Relaxed point defects in SiC (P63mc)

Each is one defect in a periodic cell, named by the atoms that it adds and removes. Nearby atoms may have rearranged, and its site needn't be the most stable one. Unless it was free, the lattice is the bulk crystal's, which may come from another functional.

Ni in place of one Si atom (C72NiSi71, charge -2, atomic moments summing to 1.6 μB), loosely relaxed in r2SCAN:
144
Lattice="9.237 0 0 4.6185 7.9994 0 0 0 20.1366" pbc="T T T"
Si 9.233 5.334 0.001
Si 7.696 7.996 0.001
Si 10.769 7.996 0
C 0 0.001 1.896
C 3.083 0 1.901
C 6.154 0 1.9
C 1.541 2.669 1.898
C 4.619 2.668 1.89
C 7.697 2.669 1.896
C 6.158 5.335 1.889
C 9.237 5.34 1.901
C 12.316 5.335 1.89
Si 3.083 1.781 2.513
Si 6.161 1.781 2.512
Si 9.24 1.782 2.513
Si 4.622 4.449 2.509
Si 7.701 4.449 2.512
Si 10.779 4.45 2.513
Si 6.161 7.115 2.512
Si 9.241 7.115 2.522
Si 12.318 7.115 2.512
C 3.086 1.785 4.404
C 6.165 1.785 4.404
C 9.243 1.784 4.405
C 4.625 4.451 4.401
C 7.703 4.451 4.404
C 10.783 4.451 4.405
C 6.164 7.117 4.404
C 9.243 7.118 4.41
C 12.322 7.117 4.404
Si 1.549 0.898 5.036
Si 4.628 0.899 5.037
Si 7.706 0.898 5.038
Si 3.089 3.565 5.036
Si 6.167 3.564 5.036
Si 9.246 3.565 5.037
Si 4.627 6.23 5.036
Si 7.706 6.23 5.036
Si 10.787 6.231 5.037
C 1.553 0.901 6.927
C 4.632 0.903 6.924
C 7.711 0.9 6.929
C 3.093 3.567 6.926
C 6.17 3.567 6.926
C 9.251 3.567 6.927
C 4.632 6.233 6.926
C 7.709 6.232 6.923
C 10.792 6.233 6.924
Si 3.091 1.787 7.562
Si 6.168 1.787 7.562
Si 9.248 1.787 7.564
Si 4.629 4.453 7.563
Si 7.707 4.453 7.56
Si 10.788 4.454 7.561
Si 6.169 7.119 7.561
Si 9.247 7.119 7.55
Si 12.327 7.119 7.562
C 3.087 1.784 9.437
C 6.166 1.785 9.437
C 9.246 1.783 9.441
C 7.705 4.449 9.436
C 10.786 4.449 9.437
C 4.627 4.45 9.442
C 6.166 7.116 9.436
C 9.245 7.116 9.415
C 12.326 7.115 9.437
Si 0.006 0.002 10.087
Si 3.091 -0.001 10.072
Si 1.546 2.67 10.088
Si 4.624 2.668 10.083
Si 7.703 2.67 10.086
Si 3.083 5.336 10.083
Si 6.166 5.337 10.083
Si 9.243 5.342 10.071
Si 10.776 7.999 10.071
C 9.241 5.338 11.932
C 7.706 7.996 11.932
C 10.772 7.995 11.932
C 1.54 2.664 11.956
C 4.619 2.666 11.96
C 7.699 2.665 11.954
C 3.08 5.331 11.96
C 6.159 5.332 11.96
C 4.62 7.998 11.953
Si 1.538 0.883 12.614
Si 4.618 0.877 12.588
Si 7.698 0.885 12.612
Si 3.07 3.548 12.599
Si 6.163 3.548 12.598
Si 9.234 3.55 12.617
Si 4.616 6.226 12.598
Si 7.703 6.22 12.592
Si 10.768 6.222 12.59
C 1.605 0.832 14.426
C 7.622 0.838 14.424
C 9.227 3.628 14.435
C 4.613 0.884 14.474
C 3.072 3.548 14.48
C 6.154 3.548 14.478
C 4.613 6.215 14.478
C 7.688 6.212 14.474
C 10.774 6.213 14.475
Si 3.048 1.752 15.091
Si 6.171 1.754 15.091
Ni 9.229 1.76 15.13
Si 4.611 4.435 15.098
Si 7.717 4.426 15.089
Si 10.74 4.423 15.091
Si 6.156 7.127 15.087
Si 9.226 7.098 15.091
Si 12.305 7.126 15.09
C 3.064 1.765 16.999
C 6.148 1.766 16.998
C 4.607 4.435 17.001
C 7.689 4.434 16.999
C 10.762 4.434 16.999
C 6.146 7.105 16.999
C 9.226 7.101 16.998
C 12.304 7.104 16.998
C 9.224 1.773 17.151
Si 1.509 0.895 17.622
Si 4.609 0.885 17.606
Si 7.708 0.895 17.622
Si 3.064 3.545 17.605
Si 6.157 3.545 17.605
Si 9.227 3.526 17.623
Si 4.61 6.223 17.605
Si 7.685 6.214 17.606
Si 10.771 6.213 17.607
C 1.547 0.877 19.538
C 4.611 0.883 19.513
C 7.677 0.877 19.537
C 3.072 3.55 19.511
C 6.152 3.55 19.512
C 9.231 3.569 19.538
C 4.611 6.218 19.512
C 7.693 6.219 19.513
C 10.768 6.218 19.514
Si 9.234 0.002 20.131
Si 4.614 2.664 20.125
Si 7.698 2.664 20.131
Si 10.769 2.664 20.133
Si 6.155 5.332 20.124
Si 12.311 5.331 20.125

Ni in place of one Si atom (C72NiSi71, atomic moments summing to 1.5 μB), loosely relaxed in r2SCAN:
144
Lattice="9.237 0 0 4.6185 7.9994 0 0 0 20.1366" pbc="T T T"
Si 6.162 0.001 0.002
Si 6.155 5.33 0.002
Si 9.235 5.333 -0.001
Si 7.697 7.996 -0.001
C 1.578 2.694 1.841
C 6.164 0.002 1.893
C 4.619 2.671 1.884
C 7.665 2.726 1.862
C 3.082 5.33 1.886
C 6.157 5.332 1.89
C 9.233 5.341 1.889
C 4.649 7.937 1.863
C 7.702 7.99 1.889
Si 3.075 1.752 2.529
Si 6.176 1.77 2.533
Ni 9.235 1.776 2.523
Si 4.625 4.45 2.521
Si 7.697 4.458 2.523
Si 10.757 4.457 2.527
Si 6.164 7.104 2.521
Si 9.244 7.115 2.519
Si 12.323 7.125 2.529
C 3.077 1.776 4.408
C 6.161 1.78 4.412
C 4.62 4.446 4.407
C 10.774 4.446 4.408
C 7.699 4.452 4.409
C 6.163 7.11 4.408
C 9.241 7.115 4.407
C 12.318 7.113 4.411
C 9.233 1.778 4.483
Si 1.538 0.887 5.043
Si 4.623 0.895 5.042
Si 7.703 0.893 5.048
Si 3.081 3.559 5.037
Si 6.165 3.562 5.039
Si 9.234 3.559 5.042
Si 4.626 6.227 5.039
Si 7.702 6.228 5.042
Si 10.782 6.227 5.041
C 1.552 0.894 6.943
C 4.627 0.898 6.933
C 7.701 0.894 6.944
C 3.087 3.563 6.931
C 6.167 3.564 6.933
C 9.245 3.57 6.943
C 4.628 6.23 6.933
C 7.707 6.231 6.934
C 10.785 6.23 6.933
Si 3.086 1.783 7.559
Si 6.163 1.784 7.56
Si 9.243 1.784 7.555
Si 4.624 4.45 7.557
Si 7.703 4.452 7.561
Si 10.782 4.451 7.56
Si 6.165 7.115 7.56
Si 9.243 7.117 7.558
Si 12.322 7.116 7.56
C 3.085 1.783 9.446
C 6.162 1.783 9.447
C 9.242 1.782 9.446
C 4.623 4.448 9.444
C 7.701 4.449 9.448
C 10.782 4.449 9.447
C 6.163 7.114 9.447
C 9.242 7.116 9.445
C 12.321 7.114 9.447
Si 0.002 0.003 10.07
Si 3.082 0.003 10.071
Si 6.161 0.003 10.071
Si 1.541 2.668 10.071
Si 4.621 2.669 10.072
Si 7.7 2.669 10.071
Si 3.082 5.335 10.072
Si 6.159 5.335 10.072
Si 9.24 5.335 10.071
C 0 0 11.958
C 3.08 0 11.958
C 6.158 0 11.959
C 1.54 2.667 11.959
C 4.619 2.667 11.96
C 7.698 2.666 11.959
C 3.079 5.332 11.959
C 6.158 5.332 11.959
C 9.237 5.333 11.959
Si 1.537 0.886 12.582
Si 4.616 0.886 12.583
Si 7.695 0.886 12.582
Si 3.076 3.553 12.583
Si 6.156 3.552 12.583
Si 9.234 3.553 12.583
Si 4.616 6.22 12.582
Si 7.695 6.219 12.582
Si 10.774 6.22 12.582
C 1.536 0.884 14.469
C 4.615 0.883 14.47
C 7.694 0.884 14.47
C 3.074 3.55 14.469
C 6.154 3.55 14.469
C 9.233 3.551 14.47
C 4.614 6.218 14.468
C 7.693 6.217 14.469
C 10.772 6.218 14.47
Si 3.073 1.77 15.099
Si 6.152 1.77 15.1
Si 9.23 1.77 15.099
Si 4.612 4.437 15.095
Si 7.69 4.438 15.099
Si 10.77 4.438 15.099
Si 6.151 7.103 15.098
Si 9.23 7.103 15.101
Si 12.309 7.104 15.1
C 3.071 1.767 16.992
C 6.149 1.767 16.994
C 9.229 1.768 16.993
C 4.609 4.435 16.986
C 7.688 4.436 16.991
C 10.768 4.436 16.992
C 6.149 7.1 16.99
C 9.227 7.101 16.995
C 12.307 7.102 16.994
Si 1.535 0.879 17.613
Si 4.613 0.882 17.62
Si 7.692 0.882 17.619
Si 3.075 3.549 17.61
Si 6.15 3.549 17.612
Si 9.23 3.551 17.611
Si 4.613 6.213 17.613
Si 7.69 6.215 17.619
Si 10.771 6.216 17.619
C 1.539 0.882 19.499
C 4.616 0.882 19.51
C 7.698 0.886 19.508
C 3.08 3.553 19.497
C 6.15 3.554 19.499
C 9.233 3.556 19.497
C 4.615 6.211 19.499
C 7.692 6.216 19.508
C 10.773 6.219 19.51
Si 4.619 2.663 20.128
Si 7.703 2.668 20.127
Si 10.77 2.661 20.107
Si 3.079 5.332 20.13
Si 4.624 7.999 20.131

Ni in place of one Si atom (C72NiSi71, charge +2), relaxed in r2SCAN:
144
Lattice="9.237 0 0 4.6185 7.9994 0 0 0 20.1366" pbc="T T T"
Si 6.161 5.333 -0.001
C 1.571 2.683 1.875
C 4.621 2.675 1.885
C 7.67 2.677 1.877
C 3.086 5.332 1.885
C 6.156 5.332 1.889
C 9.233 5.335 1.887
C 4.615 7.971 1.877
C 7.699 7.993 1.886
C 10.765 7.992 1.886
Si 3.098 1.739 2.546
Si 6.15 1.739 2.545
Ni 9.248 1.786 2.52
Si 4.625 4.451 2.529
Si 7.709 4.469 2.536
Si 10.756 4.478 2.545
Si 6.184 7.11 2.535
Si 9.234 7.108 2.523
Si 12.281 7.122 2.543
C 3.09 1.782 4.41
C 6.157 1.781 4.41
C 9.241 1.781 4.427
C 4.624 4.448 4.404
C 7.698 4.451 4.407
C 10.785 4.453 4.41
C 6.163 7.109 4.406
C 9.241 7.114 4.405
C 12.318 7.11 4.409
Si 1.576 0.875 5.039
Si 7.677 0.878 5.04
Si 3.091 3.564 5.05
Si 9.243 3.598 5.039
Si 4.626 6.223 5.05
Si 4.626 0.889 5.058
Si 6.161 3.564 5.051
Si 7.707 6.23 5.055
Si 10.779 6.231 5.057
C 1.547 0.901 6.928
C 4.631 0.898 6.935
C 7.714 0.901 6.928
C 3.092 3.566 6.929
C 6.169 3.566 6.931
C 9.249 3.56 6.929
C 4.63 6.231 6.929
C 7.71 6.233 6.932
C 10.788 6.232 6.934
Si 3.092 1.79 7.564
Si 6.165 1.789 7.565
Si 9.247 1.785 7.566
Si 4.627 4.452 7.565
Si 7.702 4.453 7.565
Si 10.792 4.453 7.564
Si 6.165 7.113 7.565
Si 9.247 7.118 7.571
Si 12.328 7.114 7.564
C 3.085 1.783 9.442
C 6.167 1.783 9.442
C 9.244 1.783 9.443
C 4.626 4.45 9.442
C 7.706 4.449 9.442
C 10.782 4.448 9.442
C 6.166 7.118 9.442
C 9.244 7.117 9.445
C 12.324 7.118 9.441
Si 0.005 0.003 10.074
Si 3.084 0.003 10.075
Si 6.162 0.003 10.074
Si 1.544 2.67 10.075
Si 4.623 2.671 10.073
Si 7.702 2.67 10.075
Si 3.085 5.336 10.073
Si 6.162 5.336 10.074
Si 9.242 5.337 10.074
C 0.001 0 11.958
C 3.08 0.001 11.958
C 6.159 0.001 11.957
C 1.541 2.667 11.959
C 4.619 2.667 11.957
C 7.699 2.667 11.958
C 3.08 5.333 11.957
C 6.159 5.333 11.958
C 9.238 5.333 11.958
Si 1.538 0.886 12.582
Si 4.617 0.886 12.581
Si 7.695 0.886 12.582
Si 3.077 3.553 12.582
Si 6.156 3.553 12.581
Si 9.235 3.553 12.581
Si 4.617 6.22 12.581
Si 7.696 6.22 12.581
Si 10.774 6.22 12.58
C 1.535 0.884 14.472
C 4.614 0.883 14.471
C 7.692 0.884 14.472
C 3.074 3.551 14.475
C 6.152 3.55 14.474
C 9.232 3.551 14.471
C 4.613 6.217 14.474
C 7.692 6.217 14.471
C 10.771 6.217 14.471
Si 3.072 1.77 15.094
Si 6.149 1.77 15.094
Si 9.229 1.77 15.092
Si 4.611 4.437 15.095
Si 7.69 4.438 15.094
Si 10.768 4.438 15.094
Si 6.151 7.103 15.094
Si 9.229 7.103 15.095
Si 12.307 7.103 15.094
C 3.069 1.768 16.996
C 6.145 1.768 16.997
C 9.225 1.767 16.994
C 4.608 4.435 17.011
C 7.686 4.435 16.995
C 10.766 4.435 16.996
C 6.148 7.1 16.996
C 9.226 7.1 16.996
C 12.305 7.099 16.996
Si 1.532 0.88 17.598
Si 4.61 0.879 17.609
Si 7.687 0.88 17.597
Si 3.066 3.545 17.604
Si 6.156 3.546 17.606
Si 9.229 3.549 17.597
Si 4.611 6.221 17.607
Si 7.69 6.214 17.61
Si 10.767 6.214 17.609
C 1.537 0.881 19.502
C 4.613 0.883 19.51
C 7.686 0.88 19.501
C 3.075 3.552 19.515
C 6.151 3.552 19.52
C 9.231 3.553 19.502
C 4.614 6.215 19.521
C 7.691 6.216 19.51
C 10.769 6.215 19.509
Si 9.23 0.018 20.098
Si 4.615 2.655 20.126
Si 7.71 2.651 20.097
Si 10.76 2.655 20.093
Si 9.232 5.333 20.126
Si 12.306 5.335 20.127
Si 7.697 7.994 20.126
Si 10.768 7.992 20.125

Ni in place of one Si atom (C72NiSi71, charge -4, atomic moments summing to 1.3 μB), loosely relaxed in r2SCAN:
144
Lattice="9.237 0 0 4.6185 7.9994 0 0 0 20.1366" pbc="T T T"
Si 1.535 2.655 0.038
Si 4.615 2.663 0.007
Si 7.702 2.66 0.045
Si 3.082 5.317 0.01
Si 6.15 5.318 0.021
Si 9.234 5.316 0.018
Si 4.623 7.988 0.043
Si 7.689 7.991 0.018
Si 10.783 7.993 0.017
C 1.611 2.712 1.843
C 6.165 0.002 1.899
C 4.618 2.662 1.89
C 7.619 2.74 1.857
C 6.166 5.334 1.901
C 9.236 5.338 1.895
C 12.31 5.332 1.892
C 4.64 7.88 1.854
C 7.7 7.996 1.896
Si 3.05 1.793 2.495
Si 6.189 1.805 2.503
Ni 9.227 1.766 2.499
Si 7.7 4.415 2.502
Si 10.771 4.412 2.496
Si 4.626 4.452 2.502
Si 6.131 7.123 2.502
Si 9.242 7.115 2.507
Si 12.356 7.121 2.503
C 3.08 1.785 4.401
C 6.164 1.788 4.407
C 4.622 4.455 4.404
C 7.703 4.46 4.408
C 10.777 4.456 4.402
C 6.166 7.12 4.408
C 9.243 7.123 4.405
C 12.319 7.123 4.408
C 9.235 1.788 4.536
Si 1.517 0.913 5.016
Si 4.626 0.91 5.018
Si 7.729 0.916 5.027
Si 9.239 3.542 5.014
Si 3.079 3.566 5.019
Si 6.172 3.569 5.021
Si 4.627 6.243 5.022
Si 7.699 6.233 5.022
Si 10.789 6.233 5.02
C 1.565 0.903 6.945
C 4.63 0.911 6.928
C 7.694 0.903 6.948
C 3.089 3.577 6.93
C 6.171 3.578 6.931
C 9.248 3.597 6.945
C 4.63 6.246 6.931
C 7.709 6.245 6.929
C 10.788 6.245 6.929
Si 9.246 1.8 7.53
Si 4.627 4.465 7.55
Si 9.244 7.131 7.548
Si 3.087 1.793 7.553
Si 6.166 1.794 7.555
Si 7.712 4.466 7.554
Si 10.779 4.467 7.553
Si 6.17 7.135 7.553
Si 12.321 7.134 7.555
C 3.087 1.798 9.446
C 6.161 1.798 9.448
C 9.242 1.797 9.438
C 4.624 4.463 9.444
C 7.7 4.464 9.447
C 10.785 4.463 9.447
C 6.162 7.126 9.446
C 9.243 7.13 9.442
C 12.322 7.126 9.448
Si 3.08 0.014 10.069
Si 6.162 0.014 10.07
Si 9.241 0.017 10.067
Si 4.621 2.681 10.073
Si 7.702 2.681 10.067
Si 10.778 2.679 10.068
Si 6.16 5.347 10.073
Si 9.24 5.346 10.069
Si 12.32 5.346 10.073
C 3.078 0.004 11.959
C 6.158 0.004 11.959
C 9.236 0.005 11.957
C 4.618 2.671 11.96
C 7.698 2.67 11.957
C 10.775 2.67 11.958
C 6.157 5.337 11.961
C 9.236 5.337 11.959
C 12.316 5.336 11.96
Si 1.536 0.889 12.58
Si 4.616 0.888 12.581
Si 7.694 0.888 12.581
Si 3.075 3.553 12.58
Si 6.155 3.553 12.581
Si 9.235 3.554 12.581
Si 4.614 6.222 12.581
Si 7.695 6.221 12.581
Si 10.774 6.221 12.581
C 1.534 0.876 14.47
C 4.614 0.874 14.47
C 7.694 0.876 14.47
C 3.072 3.541 14.468
C 6.155 3.542 14.467
C 9.232 3.541 14.471
C 4.615 6.211 14.467
C 7.692 6.208 14.471
C 10.771 6.209 14.47
Si 3.072 1.76 15.103
Si 6.152 1.76 15.102
Si 9.229 1.76 15.107
Si 4.612 4.427 15.093
Si 7.689 4.426 15.104
Si 10.769 4.427 15.103
Si 6.15 7.093 15.104
Si 9.229 7.093 15.104
Si 12.309 7.094 15.102
C 3.068 1.748 16.993
C 6.148 1.747 16.993
C 9.228 1.75 16.998
C 4.608 4.415 16.972
C 7.687 4.415 16.993
C 10.765 4.416 16.993
C 6.148 7.083 16.993
C 9.225 7.081 16.997
C 12.304 7.083 16.992
Si 1.533 0.864 17.641
Si 4.612 0.866 17.635
Si 7.691 0.865 17.642
Si 3.078 3.534 17.626
Si 6.144 3.532 17.627
Si 9.229 3.532 17.641
Si 4.609 6.191 17.625
Si 7.687 6.196 17.635
Si 10.771 6.197 17.635
C 1.536 0.875 19.507
C 4.614 0.873 19.513
C 7.696 0.876 19.512
C 3.079 3.543 19.487
C 6.147 3.542 19.49
C 9.234 3.544 19.507
C 4.612 6.198 19.487
C 7.692 6.207 19.513
C 10.771 6.208 19.513

Ni in place of one Si atom (C72NiSi71, charge -3, atomic moments summing to 1.8 μB), loosely relaxed in r2SCAN:
144
Lattice="9.237 0 0 4.6185 7.9994 0 0 0 20.1366" pbc="T T T"
Si 4.614 2.669 -0.002
Si 7.692 2.662 0.019
Si 10.771 2.662 0.022
Si 3.082 5.324 0.001
Si 6.144 5.324 0.004
Si 9.232 5.32 0.009
Si 7.684 7.997 0.01
Si 10.778 7.997 0.008
Si 13.85 7.996 0.025
C 1.606 2.711 1.837
C 7.628 2.716 1.832
C 4.619 7.923 1.849
C 3.075 0 1.892
C 6.156 -0.001 1.891
C 4.619 2.665 1.886
C 6.163 5.337 1.889
C 9.235 5.333 1.891
C 12.311 5.336 1.888
Si 3.059 1.794 2.502
Si 6.185 1.795 2.501
Si 7.694 4.419 2.497
Si 10.78 4.423 2.501
Si 4.624 4.451 2.501
Si 6.128 7.125 2.5
Si 9.237 7.114 2.51
Si 12.344 7.128 2.503
Ni 9.235 1.791 2.561
C 3.084 1.78 4.404
C 6.169 1.779 4.403
C 7.709 4.447 4.404
C 10.78 4.45 4.405
C 4.627 4.452 4.399
C 6.167 7.118 4.404
C 9.243 7.116 4.404
C 12.318 7.118 4.404
C 9.247 1.774 4.57
Si 1.533 0.904 5.046
Si 4.63 0.903 5.027
Si 7.727 0.905 5.044
Si 9.248 3.543 5.045
Si 3.086 3.562 5.027
Si 6.173 3.56 5.026
Si 4.627 6.239 5.026
Si 7.701 6.226 5.028
Si 10.79 6.228 5.029
C 4.633 0.905 6.931
C 3.092 3.572 6.932
C 6.173 3.572 6.931
C 4.632 6.24 6.931
C 7.711 6.235 6.931
C 10.789 6.237 6.933
C 1.571 0.895 6.959
C 7.695 0.896 6.957
C 9.251 3.587 6.959
Si 9.248 1.789 7.545
Si 3.092 1.789 7.562
Si 6.168 1.789 7.562
Si 4.63 4.46 7.555
Si 7.71 4.459 7.564
Si 10.786 4.46 7.563
Si 6.172 7.124 7.562
Si 9.246 7.124 7.554
Si 12.323 7.125 7.562
C 9.244 1.791 9.446
C 4.626 4.458 9.447
C 9.243 7.125 9.446
C 3.09 1.794 9.452
C 6.161 1.795 9.453
C 7.701 4.459 9.454
C 10.787 4.46 9.453
C 6.165 7.121 9.452
C 12.323 7.122 9.453
Si 0.006 0.012 10.071
Si 3.082 0.011 10.074
Si 6.162 0.011 10.073
Si 4.622 2.678 10.078
Si 7.705 2.676 10.071
Si 10.779 2.676 10.073
Si 3.085 5.343 10.077
Si 6.162 5.344 10.077
Si 9.241 5.342 10.074
C 3.08 0.004 11.962
C 6.157 0.004 11.96
C 9.237 0.003 11.96
C 4.619 2.671 11.964
C 7.698 2.67 11.961
C 10.777 2.67 11.961
C 3.08 5.336 11.963
C 6.158 5.335 11.965
C 9.238 5.337 11.962
Si 1.538 0.889 12.578
Si 4.617 0.889 12.581
Si 7.694 0.887 12.58
Si 3.077 3.554 12.581
Si 6.155 3.552 12.583
Si 9.236 3.554 12.578
Si 4.614 6.221 12.581
Si 7.696 6.222 12.58
Si 10.776 6.222 12.58
C 1.534 0.877 14.468
C 4.613 0.876 14.471
C 7.693 0.878 14.469
C 3.072 3.542 14.468
C 6.155 3.543 14.468
C 9.231 3.543 14.468
C 4.614 6.213 14.467
C 7.692 6.21 14.469
C 10.77 6.21 14.47
Si 3.07 1.762 15.098
Si 6.152 1.762 15.095
Si 9.229 1.762 15.1
Si 4.611 4.43 15.086
Si 7.69 4.429 15.099
Si 10.767 4.429 15.097
Si 6.15 7.096 15.098
Si 9.228 7.095 15.099
Si 12.309 7.097 15.094
C 3.067 1.755 16.99
C 6.144 1.754 16.988
C 9.225 1.756 16.992
C 4.606 4.423 16.967
C 7.686 4.423 16.99
C 10.763 4.423 16.988
C 6.148 7.09 16.99
C 9.225 7.088 16.994
C 12.301 7.089 16.987
Si 1.53 0.871 17.63
Si 4.609 0.871 17.627
Si 7.688 0.871 17.627
Si 3.076 3.541 17.615
Si 6.142 3.54 17.614
Si 9.228 3.538 17.63
Si 4.608 6.199 17.613
Si 7.687 6.203 17.628
Si 10.769 6.202 17.626
C 1.531 0.881 19.503
C 4.609 0.878 19.51
C 7.689 0.88 19.501
C 6.143 3.549 19.479
C 9.23 3.547 19.501
C 3.078 3.55 19.481
C 4.609 6.208 19.48
C 7.689 6.212 19.511
C 10.769 6.212 19.509

Ni in place of one Si atom (C72NiSi71, charge -1, atomic moments summing to 2.2 μB), relaxed in r2SCAN:
144
Lattice="9.237 0 0 4.6185 7.9994 0 0 0 20.1366" pbc="T T T"
Si 1.538 2.663 0.01
Si 4.615 2.666 0.003
Si 7.69 2.662 0.013
Si 3.078 5.327 0.004
Si 6.151 5.327 0.007
Si 9.233 5.324 0.01
Si 4.613 7.992 0.013
Si 7.69 7.996 0.01
Si 10.775 7.996 0.01
C 1.61 2.707 1.858
C 4.619 2.665 1.889
C 7.63 2.706 1.86
C 6.16 5.334 1.89
C 9.235 5.33 1.893
C 12.315 5.334 1.889
C 4.619 7.921 1.86
C 7.696 7.997 1.894
C 10.773 7.996 1.895
Si 3.074 1.781 2.513
Si 6.172 1.782 2.511
Ni 9.243 1.782 2.516
Si 4.623 4.448 2.51
Si 7.695 4.433 2.508
Si 10.778 4.438 2.512
Si 6.147 7.115 2.507
Si 9.237 7.11 2.512
Si 12.328 7.12 2.51
C 3.085 1.779 4.406
C 6.164 1.779 4.405
C 4.624 4.449 4.405
C 7.705 4.449 4.405
C 10.78 4.451 4.406
C 6.164 7.117 4.405
C 9.242 7.115 4.404
C 12.319 7.118 4.405
C 9.243 1.783 4.499
Si 1.539 0.901 5.033
Si 4.628 0.898 5.029
Si 7.716 0.902 5.032
Si 3.084 3.561 5.026
Si 6.169 3.56 5.026
Si 9.245 3.554 5.034
Si 4.626 6.234 5.026
Si 7.702 6.227 5.027
Si 10.787 6.229 5.028
C 1.56 0.895 6.944
C 4.631 0.899 6.93
C 7.703 0.896 6.943
C 3.091 3.566 6.929
C 6.17 3.566 6.929
C 9.249 3.576 6.945
C 4.631 6.233 6.929
C 7.709 6.233 6.929
C 10.789 6.233 6.93
Si 9.247 1.786 7.543
Si 4.628 4.452 7.548
Si 9.246 7.119 7.547
Si 3.09 1.785 7.551
Si 6.167 1.785 7.551
Si 7.707 4.454 7.551
Si 10.785 4.455 7.551
Si 6.169 7.119 7.551
Si 12.324 7.12 7.551
C 3.087 1.784 9.445
C 6.164 1.785 9.445
C 9.244 1.783 9.443
C 4.626 4.45 9.443
C 7.703 4.451 9.445
C 10.785 4.451 9.446
C 6.165 7.115 9.445
C 9.244 7.117 9.442
C 12.323 7.115 9.446
Si 0.005 0.004 10.067
Si 3.083 0.003 10.067
Si 6.163 0.004 10.067
Si 1.543 2.67 10.067
Si 4.623 2.67 10.068
Si 7.703 2.67 10.066
Si 3.084 5.336 10.068
Si 6.162 5.336 10.069
Si 9.241 5.336 10.067
C 0.001 0 11.958
C 3.079 0 11.958
C 6.159 0.001 11.958
C 1.54 2.667 11.958
C 4.619 2.667 11.958
C 7.698 2.666 11.958
C 3.08 5.333 11.959
C 6.158 5.333 11.959
C 9.238 5.333 11.958
Si 1.537 0.887 12.584
Si 4.616 0.886 12.584
Si 7.696 0.887 12.585
Si 3.076 3.553 12.584
Si 6.156 3.552 12.584
Si 9.235 3.552 12.584
Si 4.616 6.22 12.585
Si 7.695 6.219 12.584
Si 10.774 6.219 12.584
C 1.534 0.884 14.471
C 4.613 0.883 14.47
C 7.693 0.884 14.471
C 3.073 3.55 14.469
C 6.154 3.55 14.469
C 9.232 3.55 14.47
C 4.614 6.218 14.469
C 7.692 6.217 14.47
C 10.771 6.217 14.47
Si 3.071 1.77 15.106
Si 6.15 1.77 15.106
Si 9.229 1.77 15.108
Si 4.611 4.437 15.101
Si 7.69 4.437 15.107
Si 10.768 4.437 15.106
Si 6.15 7.103 15.107
Si 9.229 7.102 15.107
Si 12.308 7.103 15.106
C 3.068 1.766 16.994
C 6.146 1.766 16.994
C 9.225 1.766 16.997
C 4.606 4.432 16.983
C 7.687 4.433 16.995
C 10.764 4.433 16.994
C 6.147 7.1 16.995
C 9.226 7.1 16.997
C 12.304 7.1 16.994
Si 1.531 0.881 17.632
Si 4.61 0.881 17.63
Si 7.688 0.88 17.632
Si 3.073 3.548 17.622
Si 6.147 3.549 17.622
Si 9.228 3.546 17.632
Si 4.61 6.209 17.622
Si 7.688 6.213 17.629
Si 10.768 6.213 17.629
C 1.532 0.882 19.509
C 4.612 0.881 19.512
C 7.69 0.881 19.509
C 9.23 3.547 19.51
C 3.077 3.552 19.495
C 6.146 3.552 19.495
C 4.612 6.209 19.495
C 7.691 6.215 19.512
C 10.769 6.215 19.512
